Relaxed point defects in BeO (P63mc)

Each is one defect in a periodic cell, named by the atoms that it adds and removes. Nearby atoms may have rearranged, and its site needn't be the most stable one. Unless it was free, the lattice is the bulk crystal's, which may come from another functional.

One interstitial Ne atom (Be112NeO112), relaxed in r2SCAN:
225
Lattice="-1.3453 11.6507 -4.3698 -9.4171 6.9904 4.3698 9.4171 -2.3301 8.7396" pbc="T T T"
O -2.777 10.825 -2.793
O 0.086 10.825 -2.793
O -1.346 8.495 -2.733
O -4.079 13.228 -2.732
Be -1.347 9.98 -2.234
Be -2.792 12.487 -2.234
Ne -1.346 11.652 -1.557
O 0.001 3.128 -0.559
O -1.347 5.434 -0.534
O -2.701 7.741 -0.529
O 0.009 7.74 -0.529
O -1.346 9.977 -0.452
O -4.046 10.092 -0.532
O 1.355 10.09 -0.532
O -5.409 12.431 -0.529
O -2.795 12.488 -0.452
O -6.729 14.757 -0.534
Be 0 1.579 -0.031
Be -1.346 3.887 -0.003
Be -2.697 6.201 0.005
Be 0.005 6.2 0.004
Be -4.037 8.535 0.002
Be -1.346 8.487 0.038
Be 1.346 8.534 0.003
Be -5.39 10.877 0.001
Be -6.741 13.205 0.004
Be -4.086 13.233 0.039
Be -8.07 15.531 -0.004
Be 0.039 10.85 0.054
Be -2.731 10.851 0.054
O 0 1.653 1.577
O -5.379 6.217 1.648
O -6.724 8.545 1.649
O 4.031 8.546 1.648
O -8.068 10.873 1.645
O -4.045 3.891 1.653
O -1.356 3.9 1.651
O 1.358 3.9 1.652
O -2.695 6.212 1.656
O 0.002 6.21 1.657
O 2.693 6.219 1.654
O -4.035 8.543 1.654
O -1.346 8.518 1.685
O 1.343 8.542 1.656
O -5.381 10.874 1.653
O -2.697 10.87 1.676
O 0.005 10.869 1.676
O 2.69 10.874 1.654
O -9.416 13.191 1.65
O -6.731 13.2 1.655
O -4.058 13.216 1.685
O -1.346 13.211 1.677
O -8.064 15.515 1.651
O -5.383 15.537 1.656
Be 1.447 0.834 2.136
Be -2.705 3.132 2.192
Be 0.001 3.138 2.171
Be 2.706 3.131 2.193
Be -4.04 5.441 2.188
Be -1.348 5.444 2.19
Be 1.35 5.444 2.19
Be 4.039 5.443 2.186
Be -5.38 7.767 2.182
Be -2.695 7.76 2.199
Be 0.003 7.759 2.2
Be 2.689 7.769 2.186
Be -6.726 10.099 2.181
Be -4.043 10.093 2.198
Be -1.346 10.083 2.196
Be 1.351 10.092 2.198
Be 4.034 10.097 2.182
Be -8.071 12.421 2.186
Be -5.39 12.427 2.198
Be -2.702 12.434 2.195
Be 0.011 12.432 2.195
Be -9.404 14.731 2.191
Be -6.723 14.75 2.188
Be -4.041 14.764 2.199
Be -8.045 17.071 2.171
O 4.063 0.781 3.841
O -2.707 3.128 3.841
O 0.001 3.118 3.838
O 2.708 3.127 3.842
O 5.386 3.109 3.839
O -6.708 5.427 3.812
O -4.035 5.443 3.837
O -1.345 5.441 3.841
O 1.347 5.44 3.84
O 4.036 5.441 3.836
O -8.065 7.771 3.825
O -5.377 7.767 3.832
O -2.693 7.765 3.846
O 0.002 7.764 3.846
O 2.685 7.767 3.836
O 5.362 7.758 3.811
O -6.725 10.101 3.831
O -4.038 10.095 3.844
O -1.347 10.094 3.844
O 1.345 10.094 3.843
O 4.031 10.095 3.832
O -8.067 12.424 3.836
O -5.384 12.425 3.844
O -2.693 12.427 3.843
O 0.001 12.427 3.843
O -6.724 14.754 3.839
O -4.036 14.762 3.845
O 1.449 0.836 3.919
Be -8.05 6.201 4.339
Be 6.705 8.532 4.339
Be -6.715 8.55 4.349
Be 4.044 -0.774 4.372
Be 0 1.599 4.424
Be 2.74 1.581 4.409
Be 5.396 1.555 4.373
Be -4.044 3.894 4.374
Be -1.351 3.889 4.374
Be 1.353 3.889 4.373
Be 4.044 3.894 4.375
Be -5.377 6.214 4.367
Be -2.69 6.214 4.376
Be 0.001 6.213 4.376
Be 2.69 6.215 4.372
Be 5.377 6.213 4.366
Be -4.034 8.543 4.375
Be -1.345 8.541 4.375
Be 1.344 8.541 4.376
Be 4.029 8.541 4.366
Be -8.069 10.877 4.367
Be -5.381 10.875 4.374
Be -2.691 10.873 4.374
Be -0.002 10.872 4.373
Be 2.688 10.872 4.374
Be -6.726 13.204 4.374
Be -4.038 13.205 4.371
Be -1.346 13.203 4.372
Be -5.383 15.535 4.371
O 6.725 -0.776 6.019
O 5.386 1.551 6.024
O -1.346 3.883 6.026
O 1.347 3.883 6.026
O 4.038 3.883 6.026
O 6.723 3.872 6.021
O -5.361 6.215 6.021
O -2.685 6.213 6.025
O 0.001 6.212 6.025
O 2.687 6.212 6.023
O 5.372 6.196 6.02
O -4.023 8.547 6.024
O -1.343 8.543 6.024
O 1.339 8.542 6.025
O 4.013 8.544 6.02
O -6.684 8.568 6.008
O -5.372 10.882 6.023
O -2.689 10.874 6.023
O -0.004 10.873 6.022
O 2.677 10.875 6.023
O -4.036 13.203 6.017
O -1.346 13.202 6.02
O 1.343 13.201 6.017
O -2.692 15.535 6.02
O 2.712 1.564 6.055
Be 5.352 7.752 6.54
Be -4.043 14.755 6.545
Be -1.346 14.755 6.55
Be 4.044 0.776 6.567
Be 6.729 0.777 6.552
Be 0 3.115 6.569
Be 2.695 3.112 6.569
Be 5.379 3.1 6.558
Be 8.071 3.101 6.555
Be -4.028 5.437 6.558
Be -1.343 5.436 6.558
Be 1.345 5.436 6.557
Be 4.031 5.432 6.557
Be 6.712 5.412 6.561
Be -5.352 7.767 6.562
Be -2.683 7.767 6.557
Be -0.001 7.766 6.557
Be 2.681 7.765 6.556
Be -4.03 10.1 6.558
Be -1.346 10.097 6.556
Be 1.337 10.096 6.557
Be 4.006 10.096 6.561
Be -2.692 12.427 6.551
Be 0 12.426 6.551
Be 2.685 12.429 6.556
O 8.065 -1.549 8.195
O 4.039 0.772 8.214
O 6.725 0.78 8.202
O 0 3.109 8.213
O 2.69 3.109 8.215
O 5.377 3.1 8.208
O -4.032 5.437 8.208
O -1.344 5.437 8.208
O 1.345 5.437 8.207
O 4.033 5.435 8.208
O -2.682 7.767 8.206
O 0.001 7.766 8.206
O 2.687 7.765 8.206
O -1.346 10.097 8.206
O 1.337 10.096 8.206
O -2.694 12.425 8.202
O 0.002 12.423 8.201
O -1.346 14.749 8.196
Be 6.715 -0.771 8.718
Be 2.692 1.552 8.741
Be 5.378 1.553 8.743
Be -1.345 3.886 8.744
Be 1.346 3.885 8.743
Be 4.036 3.883 8.741
Be -2.688 6.214 8.74
Be 0.001 6.214 8.739
Be 2.69 6.213 8.739
Be -1.342 8.544 8.738
Be 1.344 8.543 8.737
Be -2.69 10.872 8.74
Be -0.003 10.87 8.739
Be -1.346 13.191 8.718
O 1.346 3.883 10.39
O 0.001 6.214 10.387
O -1.346 8.543 10.385
Be 2.696 3.103 10.915
Be -1.347 5.439 10.919
Be 1.347 5.438 10.919
Be 0.001 7.773 10.913
